Relaxed structures from a DFT study of the aqueous cleavage of the Si-O bond of Si(OH)2F-OSi(OH)3 (a cluster model of SiO2) by water (helped by ethylenediamine); 3 further explicit waters

They can include metastable forms and fragments. Learned potentials proposed many of the starting structures.

The reactants' complex (2 C, 1 F, 21 H, 2 N, 10 O and 2 Si atoms, singlet), relaxed in B3LYP-D4 in a continuum of water:
38
pbc="F F F"
O -0.742 0.218 -1.338
Si 0.025 1.614 -1.298
O -0.67 2.65 -2.381
O -0.042 2.373 0.172
O 1.616 1.443 -1.686
Si 2.919 0.477 -1.437
O 2.73 -0.916 -2.281
O 3.306 0.271 0.081
F 4.119 1.261 -2.217
O 1.785 1.433 1.873
N -0.185 -1.756 0.462
C -1.097 -1.422 1.588
C -2.55 -1.34 1.15
N -2.831 -0.132 0.327
O 2.494 -1.949 1.215
O 0.224 -1.457 -3.136
O -2.376 2.354 1.61
H 0.815 -1.824 0.785
H -0.323 3.553 -2.424
H 0.621 2.053 0.85
H 1.835 -1.121 -2.662
H -1.517 2.434 1.125
H 1.39 0.704 2.374
H 2.403 0.989 1.208
H -0.253 -1.017 -0.293
H -0.433 -2.659 0.041
H -0.754 -0.472 2.021
H -0.999 -2.204 2.351
H -2.827 -2.227 0.562
H -3.193 -1.304 2.039
H -2.113 -0.002 -0.451
H -2.779 0.741 0.901
H 2.648 -1.839 2.165
H 2.858 -1.11 0.787
H -3.767 -0.181 -0.087
H -0.228 -0.81 -2.515
H -2.134 2.316 2.548
H 0.024 -1.141 -4.03

The products' complex (2 C, 1 F, 21 H, 2 N, 10 O and 2 Si atoms, singlet), relaxed in B3LYP-D4 in a continuum of water:
38
pbc="F F F"
O -2.31 -0.891 1.277
Si -2.579 0.748 1.427
O -1.931 1.283 2.85
O -4.218 0.867 1.628
O -1.978 1.464 0.147
Si 1.273 2.033 1.007
O 0.065 2.983 0.48
O 1.727 0.849 0.061
F 2.5 3.07 1.262
O 3.685 -0.835 0.635
N 0.127 -1.388 -0.15
C -0.132 -1.771 -1.561
C -1.329 -1.071 -2.181
N -1.223 0.413 -2.168
O 2.132 -3.033 1.033
O 0.82 1.503 2.519
O 1.493 1.144 -2.557
H -2.547 -1.456 2.027
H -0.954 1.393 2.84
H -4.58 1.747 1.808
H -0.794 2.453 0.32
H 2.972 -0.157 0.438
H 0.761 -2.085 0.298
H 4.149 -0.5 1.417
H 0.641 -0.467 -0.077
H -0.747 -1.332 0.411
H 0.784 -1.572 -2.132
H -0.325 -2.852 -1.592
H -1.411 -1.406 -3.224
H -2.258 -1.342 -1.661
H -1.874 0.817 -2.849
H -0.261 0.739 -2.422
H 2.787 -2.295 0.921
H 2.452 -3.746 0.46
H -1.494 0.827 -1.209
H 1.267 0.716 2.866
H 1.663 2.071 -2.781
H 1.646 1.078 -1.567

An intermediate (2 C, 1 F, 21 H, 2 N, 10 O and 2 Si atoms, singlet), relaxed in B3LYP-D4 in a continuum of water:
38
pbc="F F F"
O -0.123 0.106 -2.916
Si -0.17 1.013 -1.531
O 1.305 1.392 -1.044
O -1.086 2.372 -1.786
O -0.918 0.096 -0.4
Si -2.385 -0.029 0.5
O -1.557 0.399 1.911
O -3.132 1.164 -0.429
F -3.853 -0.206 1.438
O -1.525 -2.222 -2.463
N 1.01 -1.797 0.295
C 1.311 -1.606 1.741
C 1.996 -0.284 2.048
N 1.199 0.91 1.653
O 1.99 3.9 -0.523
O 3.029 -0.589 -1.265
O -2.501 -1.655 0.046
H -0.647 -0.73 -2.86
H -2.28 -2.403 -3.041
H -1.992 2.23 -1.436
H -2.102 0.406 2.711
H -4.036 1.376 -0.156
H -1.917 -2.05 -1.571
H 0.208 -1.189 -0.004
H 0.747 -2.771 0.106
H 1.829 -1.551 -0.312
H 0.366 -1.702 2.291
H 1.981 -2.415 2.058
H 2.971 -0.216 1.547
H 2.162 -0.243 3.132
H 1.278 1.118 0.611
H 0.182 0.793 1.873
H 1.702 2.966 -0.741
H 1.177 4.424 -0.567
H 2.423 0.216 -1.261
H 3.1 -0.854 -2.194
H 1.539 1.741 2.149
H -3.283 -2.108 0.391

An intermediate (2 C, 1 F, 21 H, 2 N, 10 O and 2 Si atoms, singlet), relaxed in B3LYP-D4 in a continuum of water:
38
pbc="F F F"
O 0.879 0.64 0.324
Si 0.337 -0.338 1.482
O 1.51 -1.124 2.325
O -0.665 -1.487 0.857
O -0.471 0.56 2.598
Si -1.348 1.938 2.752
O -0.715 3.175 3.652
O -2.621 2.192 1.714
F -2.29 1.395 4.025
O 3.398 0.331 -0.458
N 0.452 -0.341 -2.161
C -0.812 -0.005 -2.873
C -2.022 -0.765 -2.354
N -2.34 -0.458 -0.952
O -0.248 2.709 1.204
O 3.174 -2.239 0.391
O 0.84 -2.994 -0.999
H 0.534 0.105 -1.197
H 2.154 -1.62 1.77
H -1.322 -1.107 0.166
H -0.078 3.729 3.179
H -3.486 1.985 2.098
H 3.99 0.873 0.084
H 2.474 0.529 -0.125
H 1.262 -0.015 -2.7
H 0.573 -1.364 -2.011
H -0.673 -0.245 -3.935
H -0.96 1.081 -2.783
H -1.844 -1.849 -2.44
H -2.859 -0.52 -3.032
H -2.461 0.551 -0.825
H -3.238 -0.88 -0.707
H -0.791 3.162 0.54
H 0.266 1.946 0.717
H 3.425 -1.345 0.04
H 4.003 -2.713 0.552
H 1.731 -2.86 -0.608
H 0.241 -2.631 -0.31
